Relaxed structures from a DFT study of these cases:
- a 2-atom Pt cluster on bare AlN(10-10)
- a single Pt adatom on bare AlN(10-10)
- a 3-atom Pt cluster on bare AlN(10-10)
- a 4-atom Pt cluster on bare AlN(10-10)
- a 5-atom Pt cluster on bare AlN(10-10)
- a 6-atom Pt cluster on bare AlN(10-10)

They can include metastable forms and reference structures, such as a clean host or a free molecule. Learned potentials proposed many of the starting structures, and made any amorphous part.

A slab (Al48N48Pt5), relaxed in PBEsol with the first 48 atoms held:
101
Lattice="10.556 0 0 -4.6852 8.7729 0 0 0 27.4" pbc="T T F"
N 8.3 0.931 2
N 0.482 2.393 2
N 3.22 3.856 2
N 5.958 5.318 2
N -1.861 6.78 2
N 0.877 8.242 2
Al 1.306 0.851 2.201
Al 4.044 2.313 2.201
Al 6.782 3.775 2.201
Al -1.037 5.237 2.201
Al 1.701 6.699 2.201
Al 4.439 8.161 2.201
Al 6.656 0.716 2.763
N 3.024 0.928 2.84
Al -1.162 2.178 2.763
N 5.762 2.39 2.84
Al 1.576 3.64 2.763
N -2.057 3.853 2.84
Al 4.313 5.102 2.763
N 0.681 5.315 2.84
Al -3.505 6.564 2.763
N 3.419 6.777 2.84
Al -0.767 8.026 2.763
N -4.399 8.239 2.84
N 6.92 0.221 4.64
N -0.898 1.683 4.64
N 1.84 3.146 4.64
N 4.577 4.608 4.64
N -3.241 6.07 4.64
N -0.503 7.532 4.64
Al -0.01 0.019 4.68
Al 2.728 1.482 4.68
Al 5.466 2.944 4.68
Al -2.352 4.406 4.68
Al 0.386 5.868 4.68
Al 3.124 7.33 4.68
Al 5.277 0.003 5.512
N 1.644 0.218 5.535
Al 8.015 1.465 5.512
N 4.381 1.681 5.535
Al 0.197 2.927 5.512
N 7.119 3.143 5.535
Al 2.935 4.389 5.512
N -0.699 4.605 5.535
Al 5.672 5.852 5.512
N 2.039 6.067 5.535
Al -2.146 7.314 5.512
N 4.776 7.529 5.535
N 8.29 0.958 7.345
N 0.469 2.408 7.306
N 3.215 3.874 7.306
Al -0.989 5.125 7.328
N 5.941 5.341 7.345
Al 1.768 6.598 7.328
N -1.877 6.803 7.322
N 0.867 8.268 7.322
Al 1.369 0.743 7.353
Al 4.099 2.201 7.353
Al 6.833 3.656 7.356
Al 4.51 8.052 7.356
Al 6.627 0.749 8.217
Al -1.146 2.206 8.23
Al 1.567 3.656 8.178
N -2.063 3.873 8.228
Al 4.281 5.104 8.23
N 0.672 5.331 8.172
Al -3.517 6.607 8.217
N 3.406 6.794 8.229
Al -0.79 8.069 8.197
N 3.01 0.954 8.253
N 5.73 2.417 8.265
N -4.404 8.28 8.265
N 1.851 3.125 9.924
Al 0.39 5.861 9.939
N 6.941 0.207 10.038
Al 8.148 4.351 10.048
N 7.315 6.044 10.038
Al 3.2 7.346 10.048
N -0.497 7.521 9.97
Al 2.751 1.438 10.104
N -0.843 1.696 10.072
Al 5.481 2.904 10.138
N 4.537 4.569 10.072
Al -4.67 8.758 10.138
Al 7.986 1.577 10.691
Al 5.596 5.937 10.691
N -0.702 4.589 10.793
N 2.054 6.06 10.793
N 7.128 3.118 10.912
Al -2.083 7.23 10.942
N 4.792 7.508 10.912
Al 0.627 8.677 10.942
N 1.7 0.091 10.991
N 4.455 1.563 10.992
Al 0.298 2.966 10.992
Al 2.846 4.326 10.992
Pt 1.336 1.423 12.539
Pt 3.551 2.606 12.539
Pt -0.895 5.535 12.521
Pt 1.372 6.746 12.521
Pt 1.375 4.014 13.14

A slab (Al48N48Pt5), relaxed in rev-vdW-DF2 with the first 48 atoms held:
101
Lattice="10.556 0 0 -4.6852 8.7729 0 0 0 27.4" pbc="T T F"
N 8.3 0.931 2
N 0.482 2.393 2
N 3.22 3.856 2
N 5.958 5.318 2
N -1.861 6.78 2
N 0.877 8.242 2
Al 1.306 0.851 2.201
Al 4.044 2.313 2.201
Al 6.782 3.775 2.201
Al -1.037 5.237 2.201
Al 1.701 6.699 2.201
Al 4.439 8.161 2.201
Al 6.656 0.716 2.763
N 3.024 0.928 2.84
Al -1.162 2.178 2.763
N 5.762 2.39 2.84
Al 1.576 3.64 2.763
N -2.057 3.853 2.84
Al 4.313 5.102 2.763
N 0.681 5.315 2.84
Al -3.505 6.564 2.763
N 3.419 6.777 2.84
Al -0.767 8.026 2.763
N -4.399 8.239 2.84
N 6.92 0.221 4.64
N -0.898 1.683 4.64
N 1.84 3.146 4.64
N 4.577 4.608 4.64
N -3.241 6.07 4.64
N -0.503 7.532 4.64
Al -0.01 0.019 4.68
Al 2.728 1.482 4.68
Al 5.466 2.944 4.68
Al -2.352 4.406 4.68
Al 0.386 5.868 4.68
Al 3.124 7.33 4.68
Al 5.277 0.003 5.512
N 1.644 0.218 5.535
Al 8.015 1.465 5.512
N 4.381 1.681 5.535
Al 0.197 2.927 5.512
N 7.119 3.143 5.535
Al 2.935 4.389 5.512
N -0.699 4.605 5.535
Al 5.672 5.852 5.512
N 2.039 6.067 5.535
Al -2.146 7.314 5.512
N 4.776 7.529 5.535
N 8.291 0.958 7.35
N 0.47 2.409 7.315
N 3.213 3.875 7.315
Al -0.987 5.124 7.335
N 5.94 5.34 7.35
Al 1.768 6.595 7.335
N -1.877 6.802 7.327
N 0.868 8.268 7.327
Al 1.367 0.742 7.357
Al 4.1 2.201 7.357
Al 6.834 3.656 7.361
Al 4.508 8.051 7.361
Al 6.629 0.748 8.227
Al -1.147 2.206 8.242
Al 1.568 3.654 8.199
N -2.063 3.874 8.243
Al 4.282 5.105 8.242
N 0.673 5.331 8.191
Al -3.517 6.605 8.227
N 3.404 6.794 8.243
Al -0.789 8.067 8.208
N 3.01 0.954 8.259
N 5.731 2.417 8.274
N -4.405 8.279 8.273
N 1.849 3.127 9.955
Al 0.39 5.86 9.961
N -0.497 7.521 9.986
N 6.941 0.206 10.052
Al 2.75 1.441 10.109
N -0.845 1.696 10.089
Al 8.154 4.352 10.068
N 4.538 4.571 10.089
N 7.316 6.044 10.052
Al 3.196 7.341 10.068
Al 5.482 2.906 10.15
Al -4.673 8.758 10.15
Al 7.988 1.569 10.728
Al 5.601 5.932 10.728
N -0.699 4.592 10.829
N 2.05 6.06 10.829
N 7.13 3.116 10.928
N 4.792 7.506 10.928
N 1.7 0.101 10.993
N 4.447 1.568 10.994
Al 0.296 2.96 11.029
Al 2.852 4.325 11.028
Al -2.088 7.236 10.961
Al 0.624 8.684 10.961
Pt 1.326 1.407 12.594
Pt 3.57 2.606 12.594
Pt -0.927 5.56 12.57
Pt 1.372 6.787 12.57
Pt 1.377 4.01 13.207

A slab (Al48N48Pt5), relaxed in PBEsol with the first 48 atoms held:
101
Lattice="10.556 0 0 -4.6852 8.7729 0 0 0 27.4" pbc="T T F"
N 8.3 0.931 2
N 0.482 2.393 2
N 3.22 3.856 2
N 5.958 5.318 2
N -1.861 6.78 2
N 0.877 8.242 2
Al 1.306 0.851 2.201
Al 4.044 2.313 2.201
Al 6.782 3.775 2.201
Al -1.037 5.237 2.201
Al 1.701 6.699 2.201
Al 4.439 8.161 2.201
Al 6.656 0.716 2.763
N 3.024 0.928 2.84
Al -1.162 2.178 2.763
N 5.762 2.39 2.84
Al 1.576 3.64 2.763
N -2.057 3.853 2.84
Al 4.313 5.102 2.763
N 0.681 5.315 2.84
Al -3.505 6.564 2.763
N 3.419 6.777 2.84
Al -0.767 8.026 2.763
N -4.399 8.239 2.84
N 6.92 0.221 4.64
N -0.898 1.683 4.64
N 1.84 3.146 4.64
N 4.577 4.608 4.64
N -3.241 6.07 4.64
N -0.503 7.532 4.64
Al -0.01 0.019 4.68
Al 2.728 1.482 4.68
Al 5.466 2.944 4.68
Al -2.352 4.406 4.68
Al 0.386 5.868 4.68
Al 3.124 7.33 4.68
Al 5.277 0.003 5.512
N 1.644 0.218 5.535
Al 8.015 1.465 5.512
N 4.381 1.681 5.535
Al 0.197 2.927 5.512
N 7.119 3.143 5.535
Al 2.935 4.389 5.512
N -0.699 4.605 5.535
Al 5.672 5.852 5.512
N 2.039 6.067 5.535
Al -2.146 7.314 5.512
N 4.776 7.529 5.535
N 8.293 0.953 7.321
N 0.465 2.413 7.33
Al 6.841 3.664 7.348
N 3.204 3.874 7.31
N 5.954 5.338 7.301
Al 1.756 6.586 7.341
N -1.882 6.796 7.346
Al 4.504 8.056 7.339
N 0.862 8.261 7.325
Al 1.375 0.736 7.355
Al 4.107 2.203 7.352
Al -0.977 5.119 7.365
Al 6.648 0.748 8.186
Al 9.364 2.206 8.216
N 5.755 2.404 8.242
Al 1.561 3.677 8.194
Al 4.304 5.142 8.164
Al 7.013 6.569 8.231
N 3.403 6.812 8.209
Al -0.78 8.045 8.204
N 6.143 8.257 8.235
N 3.029 0.951 8.257
N 8.473 3.877 8.253
N 0.673 5.355 8.259
N 4.619 4.589 9.895
N 6.901 0.209 9.992
N 9.664 1.655 10.032
N 1.836 3.109 9.996
Al 3.109 7.29 10.028
Al 0.061 0.024 10.068
Al 2.712 1.446 10.111
Al 5.513 2.94 10.074
Al -2.323 4.374 10.12
Al 0.413 5.819 10.143
N 7.273 6.028 10.064
N -0.488 7.514 10.075
Al 5.227 0.118 10.716
Al 0.137 3.033 10.686
Al -2.229 7.387 10.7
Al 2.983 4.36 10.777
N 4.812 7.509 10.834
N 1.667 0.188 10.912
N 7.196 3.04 10.948
N -0.689 4.588 10.914
N 2.093 6.019 10.896
Al 8.045 1.368 10.972
N 4.37 1.702 10.993
Al 5.588 5.766 11.012
Pt 4.074 8.254 12.5
Pt 4.095 3.082 12.607
Pt 6.426 4.081 12.563
Pt 3.241 5.762 12.71
Pt 4.809 4.783 14.382

A slab (Al48N48Pt5), relaxed in rev-vdW-DF2 with the first 48 atoms held:
101
Lattice="10.556 0 0 -4.6852 8.7729 0 0 0 27.4" pbc="T T F"
N 8.3 0.931 2
N 0.482 2.393 2
N 3.22 3.856 2
N 5.958 5.318 2
N -1.861 6.78 2
N 0.877 8.242 2
Al 1.306 0.851 2.201
Al 4.044 2.313 2.201
Al 6.782 3.775 2.201
Al -1.037 5.237 2.201
Al 1.701 6.699 2.201
Al 4.439 8.161 2.201
Al 6.656 0.716 2.763
N 3.024 0.928 2.84
Al -1.162 2.178 2.763
N 5.762 2.39 2.84
Al 1.576 3.64 2.763
N -2.057 3.853 2.84
Al 4.313 5.102 2.763
N 0.681 5.315 2.84
Al -3.505 6.564 2.763
N 3.419 6.777 2.84
Al -0.767 8.026 2.763
N -4.399 8.239 2.84
N 6.92 0.221 4.64
N -0.898 1.683 4.64
N 1.84 3.146 4.64
N 4.577 4.608 4.64
N -3.241 6.07 4.64
N -0.503 7.532 4.64
Al -0.01 0.019 4.68
Al 2.728 1.482 4.68
Al 5.466 2.944 4.68
Al -2.352 4.406 4.68
Al 0.386 5.868 4.68
Al 3.124 7.33 4.68
Al 5.277 0.003 5.512
N 1.644 0.218 5.535
Al 8.015 1.465 5.512
N 4.381 1.681 5.535
Al 0.197 2.927 5.512
N 7.119 3.143 5.535
Al 2.935 4.389 5.512
N -0.699 4.605 5.535
Al 5.672 5.852 5.512
N 2.039 6.067 5.535
Al -2.146 7.314 5.512
N 4.776 7.529 5.535
N 8.293 0.954 7.327
N 0.465 2.414 7.337
N 3.205 3.876 7.317
N 5.952 5.339 7.309
Al 1.756 6.585 7.348
Al 4.505 8.055 7.345
N 0.862 8.261 7.331
Al 1.373 0.736 7.361
Al 4.105 2.203 7.357
Al 6.841 3.664 7.353
Al -0.977 5.119 7.37
N -1.882 6.797 7.351
Al 6.649 0.748 8.2
Al 9.365 2.206 8.229
N 5.755 2.405 8.25
Al 1.562 3.677 8.209
Al 4.305 5.139 8.184
Al 7.014 6.57 8.243
N 3.405 6.811 8.22
Al -0.78 8.045 8.215
N 6.142 8.258 8.249
N 3.027 0.951 8.267
N 8.474 3.877 8.264
N 0.671 5.354 8.27
N 4.616 4.589 9.924
N 6.904 0.209 10.013
N 1.84 3.112 10.018
Al 3.111 7.29 10.043
Al 0.056 0.021 10.087
Al 2.712 1.446 10.125
N 9.663 1.656 10.05
Al 5.51 2.939 10.084
Al -2.323 4.374 10.135
N 7.277 6.03 10.079
N -0.489 7.513 10.091
Al 0.412 5.819 10.16
Al 5.232 0.107 10.749
Al 0.142 3.026 10.724
Al -2.226 7.384 10.737
Al 2.983 4.362 10.821
N 1.665 0.187 10.926
N -0.688 4.583 10.931
N 2.094 6.022 10.906
N 4.806 7.508 10.866
Al 8.041 1.379 10.998
N 4.375 1.696 10.997
N 7.185 3.05 10.966
Al 5.596 5.767 11.037
Pt 6.418 4.095 12.622
Pt 4.082 8.285 12.555
Pt 4.074 3.054 12.665
Pt 3.21 5.761 12.777
Pt 4.778 4.766 14.473

A slab (Al48N48Pt6), relaxed in r2SCAN+rVV10 with the first 48 atoms held:
102
Lattice="10.556 0 0 -4.6852 8.7729 0 0 0 27.4" pbc="T T F"
N 8.3 0.931 2
N 0.482 2.393 2
N 3.22 3.856 2
N 5.958 5.318 2
N -1.861 6.78 2
N 0.877 8.242 2
Al 1.306 0.851 2.201
Al 4.044 2.313 2.201
Al 6.782 3.775 2.201
Al -1.037 5.237 2.201
Al 1.701 6.699 2.201
Al 4.439 8.161 2.201
Al 6.656 0.716 2.763
N 3.024 0.928 2.84
Al -1.162 2.178 2.763
N 5.762 2.39 2.84
Al 1.576 3.64 2.763
N -2.057 3.853 2.84
Al 4.313 5.102 2.763
N 0.681 5.315 2.84
Al -3.505 6.564 2.763
N 3.419 6.777 2.84
Al -0.767 8.026 2.763
N -4.399 8.239 2.84
N 6.92 0.221 4.64
N -0.898 1.683 4.64
N 1.84 3.146 4.64
N 4.577 4.608 4.64
N -3.241 6.07 4.64
N -0.503 7.532 4.64
Al -0.01 0.019 4.68
Al 2.728 1.482 4.68
Al 5.466 2.944 4.68
Al -2.352 4.406 4.68
Al 0.386 5.868 4.68
Al 3.124 7.33 4.68
Al 5.277 0.003 5.512
N 1.644 0.218 5.535
Al 8.015 1.465 5.512
N 4.381 1.681 5.535
Al 0.197 2.927 5.512
N 7.119 3.143 5.535
Al 2.935 4.389 5.512
N -0.699 4.605 5.535
Al 5.672 5.852 5.512
N 2.039 6.067 5.535
Al -2.146 7.314 5.512
N 4.776 7.529 5.535
Al 1.364 0.736 7.348
N 8.29 0.95 7.283
Al 4.085 2.193 7.34
N 0.475 2.411 7.314
Al 6.838 3.67 7.33
N 3.191 3.871 7.339
Al -0.96 5.136 7.34
N 5.945 5.34 7.322
Al 1.764 6.587 7.348
N -1.858 6.812 7.339
Al 4.495 8.056 7.338
N 0.866 8.258 7.314
Al 6.646 0.758 8.164
Al 9.364 2.21 8.164
N 5.736 2.421 8.186
Al 1.537 3.648 8.23
N -2.068 3.89 8.186
Al 4.302 5.13 8.191
Al 7.035 6.589 8.192
N 3.417 6.792 8.233
Al -0.752 8.063 8.23
N 6.145 8.249 8.234
N 2.999 0.943 8.261
N 0.683 5.344 8.26
N 6.97 0.228 9.902
N 9.624 1.646 9.903
Al 5.407 2.882 10.005
Al -2.268 4.421 10.005
N 4.564 4.588 10.009
N -3.217 6.071 10.009
Al 3.145 7.326 10.046
Al 5.853 8.772 10.047
Al 2.771 1.454 10.118
N 1.812 3.097 10.08
Al 0.385 5.817 10.117
N -0.447 7.528 10.079
N 7.099 3.182 10.689
Al 2.891 4.422 10.714
Al -2.148 7.368 10.713
Al 5.383 0.091 10.908
Al 7.99 1.512 10.867
N 4.415 1.635 10.875
Al 0.064 2.889 10.909
N -0.68 4.553 10.874
Al 5.728 5.747 10.943
N 4.84 7.409 10.924
N 1.668 0.165 10.953
N 2.07 6.018 10.952
Pt 0.549 1.016 12.51
Pt 6.721 3.892 12.482
Pt 1.984 7.42 12.51
Pt 4.188 8.631 12.502
Pt 6.623 1.198 13.068
Pt 9.01 2.469 13.075

A slab (Al48N48Pt6), relaxed in r2SCAN+rVV10 with the first 48 atoms held:
102
Lattice="10.556 0 0 -4.6852 8.7729 0 0 0 27.4" pbc="T T F"
N 8.3 0.931 2
N 0.482 2.393 2
N 3.22 3.856 2
N 5.958 5.318 2
N -1.861 6.78 2
N 0.877 8.242 2
Al 1.306 0.851 2.201
Al 4.044 2.313 2.201
Al 6.782 3.775 2.201
Al -1.037 5.237 2.201
Al 1.701 6.699 2.201
Al 4.439 8.161 2.201
Al 6.656 0.716 2.763
N 3.024 0.928 2.84
Al -1.162 2.178 2.763
N 5.762 2.39 2.84
Al 1.576 3.64 2.763
N -2.057 3.853 2.84
Al 4.313 5.102 2.763
N 0.681 5.315 2.84
Al -3.505 6.564 2.763
N 3.419 6.777 2.84
Al -0.767 8.026 2.763
N -4.399 8.239 2.84
N 6.92 0.221 4.64
N -0.898 1.683 4.64
N 1.84 3.146 4.64
N 4.577 4.608 4.64
N -3.241 6.07 4.64
N -0.503 7.532 4.64
Al -0.01 0.019 4.68
Al 2.728 1.482 4.68
Al 5.466 2.944 4.68
Al -2.352 4.406 4.68
Al 0.386 5.868 4.68
Al 3.124 7.33 4.68
Al 5.277 0.003 5.512
N 1.644 0.218 5.535
Al 8.015 1.465 5.512
N 4.381 1.681 5.535
Al 0.197 2.927 5.512
N 7.119 3.143 5.535
Al 2.935 4.389 5.512
N -0.699 4.605 5.535
Al 5.672 5.852 5.512
N 2.039 6.067 5.535
Al -2.146 7.314 5.512
N 4.776 7.529 5.535
Al 1.371 0.747 7.348
N 8.295 0.951 7.327
N 0.486 2.423 7.342
Al 6.835 3.664 7.342
N 3.208 3.868 7.309
Al -0.975 5.121 7.342
N 5.945 5.338 7.292
Al 1.758 6.579 7.35
N -1.87 6.798 7.303
Al 4.497 8.048 7.34
N 0.857 8.256 7.329
Al 4.106 2.197 7.351
Al 6.641 0.736 8.178
N 3.001 0.959 8.245
Al -1.163 2.197 8.181
N 5.766 2.401 8.228
Al 1.596 3.676 8.233
N 8.495 3.852 8.233
Al 4.288 5.138 8.168
N 0.663 5.321 8.23
Al 7.023 6.608 8.152
N 3.406 6.817 8.219
Al -0.805 8.053 8.197
N -4.422 8.284 8.231
N 4.577 4.568 9.9
N 7.315 6.048 9.886
N 6.945 0.204 10.029
Al -2.356 4.413 10.033
N -0.501 7.49 9.995
Al 2.769 1.471 10.119
N -0.886 1.67 10.061
Al 5.418 2.912 10.071
N 1.886 3.157 10.092
Al 0.444 5.855 10.069
Al 3.126 7.267 10.088
Al 5.886 8.737 10.083
Al 5.218 0.066 10.669
Al 7.954 1.56 10.695
Al 0.19 3.014 10.716
Al 5.674 5.79 10.75
Al -2.168 7.246 10.83
N 1.669 0.192 10.875
N 4.415 1.621 10.872
N 7.103 3.135 10.914
Al 2.996 4.514 10.949
N -0.683 4.584 10.905
N 2.041 6.058 10.858
N 4.789 7.473 10.864
Pt 6.753 4.396 12.585
Pt -1.542 5.505 12.578
Pt 5.428 6.906 12.828
Pt -3.005 8.218 12.842
Pt 4.24 4.628 13.043
Pt -3.251 6.167 14.436

A slab (Al48N48Pt6), relaxed in PBEsol with the first 48 atoms held:
102
Lattice="10.556 0 0 -4.6852 8.7729 0 0 0 27.4" pbc="T T F"
N 8.3 0.931 2
N 0.482 2.393 2
N 3.22 3.856 2
N 5.958 5.318 2
N -1.861 6.78 2
N 0.877 8.242 2
Al 1.306 0.851 2.201
Al 4.044 2.313 2.201
Al 6.782 3.775 2.201
Al -1.037 5.237 2.201
Al 1.701 6.699 2.201
Al 4.439 8.161 2.201
Al 6.656 0.716 2.763
N 3.024 0.928 2.84
Al -1.162 2.178 2.763
N 5.762 2.39 2.84
Al 1.576 3.64 2.763
N -2.057 3.853 2.84
Al 4.313 5.102 2.763
N 0.681 5.315 2.84
Al -3.505 6.564 2.763
N 3.419 6.777 2.84
Al -0.767 8.026 2.763
N -4.399 8.239 2.84
N 6.92 0.221 4.64
N -0.898 1.683 4.64
N 1.84 3.146 4.64
N 4.577 4.608 4.64
N -3.241 6.07 4.64
N -0.503 7.532 4.64
Al -0.01 0.019 4.68
Al 2.728 1.482 4.68
Al 5.466 2.944 4.68
Al -2.352 4.406 4.68
Al 0.386 5.868 4.68
Al 3.124 7.33 4.68
Al 5.277 0.003 5.512
N 1.644 0.218 5.535
Al 8.015 1.465 5.512
N 4.381 1.681 5.535
Al 0.197 2.927 5.512
N 7.119 3.143 5.535
Al 2.935 4.389 5.512
N -0.699 4.605 5.535
Al 5.672 5.852 5.512
N 2.039 6.067 5.535
Al -2.146 7.314 5.512
N 4.776 7.529 5.535
N 8.29 0.95 7.285
Al 4.082 2.192 7.346
N 0.476 2.412 7.316
Al 6.838 3.669 7.335
N 3.189 3.872 7.345
Al -0.957 5.138 7.346
N 5.945 5.342 7.326
N -1.857 6.815 7.345
Al 4.496 8.054 7.348
N 0.865 8.258 7.316
Al 1.364 0.733 7.357
Al 1.767 6.586 7.357
Al 6.646 0.756 8.171
Al 9.366 2.209 8.171
N 5.734 2.421 8.194
Al 1.536 3.645 8.246
N -2.067 3.892 8.194
Al 4.302 5.128 8.205
Al 7.036 6.588 8.204
Al -0.749 8.062 8.246
N 2.997 0.943 8.277
N 0.684 5.346 8.276
N 3.418 6.792 8.252
N 6.145 8.249 8.252
N 6.971 0.225 9.91
N 9.626 1.643 9.91
Al 5.403 2.878 10.018
Al -2.262 4.422 10.018
N 4.564 4.588 10.026
N -3.217 6.07 10.026
Al 2.768 1.45 10.138
N 1.803 3.093 10.098
Al 0.39 5.817 10.137
Al 3.147 7.322 10.075
N -0.439 7.533 10.097
Al 5.855 8.768 10.075
N 7.098 3.183 10.695
Al 2.89 4.414 10.737
Al -2.141 7.364 10.737
Al 5.39 0.097 10.936
Al 7.992 1.508 10.878
N 4.409 1.642 10.907
Al 0.056 2.886 10.937
N -0.682 4.561 10.907
N 1.673 0.163 10.997
Al 5.736 5.732 10.974
N 2.068 6.012 10.997
N 4.844 7.402 10.971
Pt 0.542 1.003 12.523
Pt 6.744 3.85 12.496
Pt 1.999 7.419 12.523
Pt 4.188 8.633 12.52
Pt 6.621 1.194 13.063
Pt 9.016 2.471 13.066

A slab (Al48N48Pt6), relaxed in rev-vdW-DF2 with the first 48 atoms held:
102
Lattice="10.556 0 0 -4.6852 8.7729 0 0 0 27.4" pbc="T T F"
N 8.3 0.931 2
N 0.482 2.393 2
N 3.22 3.856 2
N 5.958 5.318 2
N -1.861 6.78 2
N 0.877 8.242 2
Al 1.306 0.851 2.201
Al 4.044 2.313 2.201
Al 6.782 3.775 2.201
Al -1.037 5.237 2.201
Al 1.701 6.699 2.201
Al 4.439 8.161 2.201
Al 6.656 0.716 2.763
N 3.024 0.928 2.84
Al -1.162 2.178 2.763
N 5.762 2.39 2.84
Al 1.576 3.64 2.763
N -2.057 3.853 2.84
Al 4.313 5.102 2.763
N 0.681 5.315 2.84
Al -3.505 6.564 2.763
N 3.419 6.777 2.84
Al -0.767 8.026 2.763
N -4.399 8.239 2.84
N 6.92 0.221 4.64
N -0.898 1.683 4.64
N 1.84 3.146 4.64
N 4.577 4.608 4.64
N -3.241 6.07 4.64
N -0.503 7.532 4.64
Al -0.01 0.019 4.68
Al 2.728 1.482 4.68
Al 5.466 2.944 4.68
Al -2.352 4.406 4.68
Al 0.386 5.868 4.68
Al 3.124 7.33 4.68
Al 5.277 0.003 5.512
N 1.644 0.218 5.535
Al 8.015 1.465 5.512
N 4.381 1.681 5.535
Al 0.197 2.927 5.512
N 7.119 3.143 5.535
Al 2.935 4.389 5.512
N -0.699 4.605 5.535
Al 5.672 5.852 5.512
N 2.039 6.067 5.535
Al -2.146 7.314 5.512
N 4.776 7.529 5.535
N 8.29 0.951 7.294
N 0.474 2.413 7.325
Al 6.839 3.668 7.341
N 3.19 3.872 7.348
N 5.944 5.342 7.331
N -1.858 6.813 7.348
N 0.866 8.26 7.325
Al 1.365 0.734 7.361
Al 4.086 2.192 7.352
Al -0.959 5.135 7.352
Al 1.765 6.586 7.361
Al 4.496 8.055 7.351
Al 6.648 0.755 8.192
Al 9.366 2.206 8.192
N 5.737 2.421 8.21
N -2.068 3.89 8.21
Al 4.302 5.128 8.215
Al 7.036 6.588 8.215
N 2.998 0.945 8.285
Al 1.538 3.646 8.255
N 0.682 5.345 8.284
N 3.416 6.794 8.259
Al -0.752 8.061 8.254
N 6.144 8.251 8.259
N 6.971 0.228 9.941
N 9.624 1.645 9.942
Al 5.41 2.88 10.038
Al -2.267 4.418 10.037
N 4.566 4.588 10.039
N -3.218 6.069 10.039
N 1.808 3.094 10.111
Al 0.389 5.816 10.149
Al 3.147 7.324 10.083
N -0.443 7.529 10.11
Al 5.853 8.769 10.083
Al 2.77 1.45 10.15
N 7.099 3.181 10.74
Al 2.896 4.41 10.768
Al -2.142 7.357 10.768
Al 7.993 1.507 10.927
N 4.411 1.638 10.921
N -0.681 4.557 10.921
Al 5.385 0.088 10.963
N 1.668 0.162 10.999
Al 0.066 2.886 10.964
Al 5.732 5.74 10.994
N 2.072 6.015 10.999
N 4.84 7.409 10.976
Pt 6.717 3.899 12.545
Pt 0.571 1.016 12.577
Pt 1.972 7.402 12.577
Pt 4.193 8.621 12.573
Pt 6.602 1.2 13.132
Pt 9.021 2.487 13.137

A slab (Al48N48Pt6), relaxed in PBEsol with the first 48 atoms held:
102
Lattice="10.556 0 0 -4.6852 8.7729 0 0 0 27.4" pbc="T T F"
N 8.3 0.931 2
N 0.482 2.393 2
N 3.22 3.856 2
N 5.958 5.318 2
N -1.861 6.78 2
N 0.877 8.242 2
Al 1.306 0.851 2.201
Al 4.044 2.313 2.201
Al 6.782 3.775 2.201
Al -1.037 5.237 2.201
Al 1.701 6.699 2.201
Al 4.439 8.161 2.201
Al 6.656 0.716 2.763
N 3.024 0.928 2.84
Al -1.162 2.178 2.763
N 5.762 2.39 2.84
Al 1.576 3.64 2.763
N -2.057 3.853 2.84
Al 4.313 5.102 2.763
N 0.681 5.315 2.84
Al -3.505 6.564 2.763
N 3.419 6.777 2.84
Al -0.767 8.026 2.763
N -4.399 8.239 2.84
N 6.92 0.221 4.64
N -0.898 1.683 4.64
N 1.84 3.146 4.64
N 4.577 4.608 4.64
N -3.241 6.07 4.64
N -0.503 7.532 4.64
Al -0.01 0.019 4.68
Al 2.728 1.482 4.68
Al 5.466 2.944 4.68
Al -2.352 4.406 4.68
Al 0.386 5.868 4.68
Al 3.124 7.33 4.68
Al 5.277 0.003 5.512
N 1.644 0.218 5.535
Al 8.015 1.465 5.512
N 4.381 1.681 5.535
Al 0.197 2.927 5.512
N 7.119 3.143 5.535
Al 2.935 4.389 5.512
N -0.699 4.605 5.535
Al 5.672 5.852 5.512
N 2.039 6.067 5.535
Al -2.146 7.314 5.512
N 4.776 7.529 5.535
N 8.294 0.952 7.33
N 0.486 2.426 7.346
N 3.208 3.869 7.311
N 5.944 5.338 7.295
N -1.871 6.798 7.306
Al 4.498 8.049 7.346
N 0.856 8.257 7.332
Al 1.37 0.747 7.353
Al 4.108 2.196 7.359
Al 6.838 3.663 7.351
Al -0.976 5.119 7.35
Al 1.758 6.578 7.357
Al 6.641 0.733 8.19
Al -1.161 2.195 8.194
N 5.767 2.402 8.244
Al 1.598 3.674 8.245
Al 4.289 5.138 8.173
N 0.662 5.321 8.245
Al 7.021 6.608 8.157
N 3.406 6.819 8.234
Al -0.806 8.052 8.206
N -4.423 8.287 8.247
N 2.998 0.961 8.261
N 8.495 3.853 8.253
N 4.573 4.567 9.906
N 7.309 6.05 9.894
N 6.946 0.2 10.04
N -0.505 7.487 10.004
Al 2.77 1.47 10.137
N -0.885 1.668 10.074
Al 5.417 2.91 10.093
N 1.891 3.16 10.104
Al -2.357 4.414 10.062
Al 0.444 5.852 10.088
Al 3.128 7.263 10.107
Al 5.889 8.732 10.107
Al 5.217 0.062 10.684
Al 7.954 1.559 10.711
Al 0.193 3.011 10.733
Al 5.671 5.783 10.771
Al -2.171 7.243 10.844
N 1.667 0.204 10.921
N 4.414 1.623 10.909
N -0.68 4.585 10.95
N 2.036 6.064 10.895
N 4.784 7.479 10.91
N 7.1 3.136 10.957
Al 2.999 4.514 10.969
Pt 6.763 4.404 12.596
Pt -1.542 5.521 12.587
Pt 5.443 6.915 12.844
Pt -2.984 8.206 12.863
Pt 4.259 4.646 13.044
Pt -3.243 6.166 14.445
